Relaxed crystal structures

LiTa3N4 (Pm-3m), relaxed in r2SCAN:
{"group": "Pm-3m", "cell": {"a": 4.317}, "sites": [["Li", "1a", 0, 0, 0], ["Ta", "3c", 0, 0.5, 0.5], ["N", "1b", 0.5, 0.5, 0.5], ["N", "3d", 0.5, 0, 0]]}

LiTa2N3 (P3112), relaxed in r2SCAN:
{"group": "P3_112", "cell": {"a": 5.269, "c": 7.414}, "sites": [["Li", "3a", 0.1073, 0.8927, "1/3"], ["Ta", "3a", 0.445, 0.555, "1/3"], ["Ta", "3a", 0.7875, 0.2125, "1/3"], ["N", "3b", 0.1058, 0.8942, "5/6"], ["N", "3b", 0.4439, 0.5561, "5/6"], ["N", "3b", 0.7731, 0.2269, "5/6"]]}

LiTa2N3 (P3112), relaxed in PBEsol:
{"group": "P3_112", "cell": {"a": 5.246, "c": 7.38}, "sites": [["Li", "3a", 0.108, 0.892, "1/3"], ["Ta", "3a", 0.4463, 0.5537, "1/3"], ["Ta", "3a", 0.7869, 0.2131, "1/3"], ["N", "3b", 0.1055, 0.8945, "5/6"], ["N", "3b", 0.4437, 0.5563, "5/6"], ["N", "3b", 0.7751, 0.2249, "5/6"]]}

HfTa2N3 (P3112), relaxed in r2SCAN:
{"group": "P3_112", "cell": {"a": 5.462, "c": 7.635}, "sites": [["Hf", "3a", 0.1121, 0.8879, "1/3"], ["Ta", "3a", 0.4488, 0.5512, "1/3"], ["Ta", "3a", 0.7646, 0.2354, "1/3"], ["N", "3b", 0.1119, 0.8881, "5/6"], ["N", "3b", 0.4416, 0.5584, "5/6"], ["N", "3b", 0.7845, 0.2155, "5/6"]]}

LiTa2N3 (Pnma), relaxed in r2SCAN:
{"group": "Pnma", "cell": {"a": 15.331, "b": 3.034, "c": 5.222}, "sites": [["Ta", "4c", 0.2466, 0.25, 0.2335], ["Ta", "4c", 0.0847, 0.25, 0.5904], ["Li", "4c", 0.4266, 0.25, 0.5751], ["N", "4c", -0.0066, 0.25, 0.2751], ["N", "4c", 0.1653, 0.25, 0.9], ["N", "4c", 0.3384, 0.25, 0.904]]}

LiTa2N3 (Pmmn), relaxed in r2SCAN:
{"group": "Pmmn", "origin": 2, "cell": {"a": 15.323, "b": 3.038, "c": 5.206}, "sites": [["Ta", "2a", 0.25, 0.25, 0.2306], ["Ta", "2b", 0.25, 0.75, 0.7422], ["Ta", "4f", 0.0846, 0.25, 0.591], ["Li", "4f", 0.9261, 0.25, 0.9228], ["N", "4f", 0.9932, 0.25, 0.2761], ["N", "4f", 0.1638, 0.25, 0.9078], ["N", "4f", 0.838, 0.25, 0.5945]]}
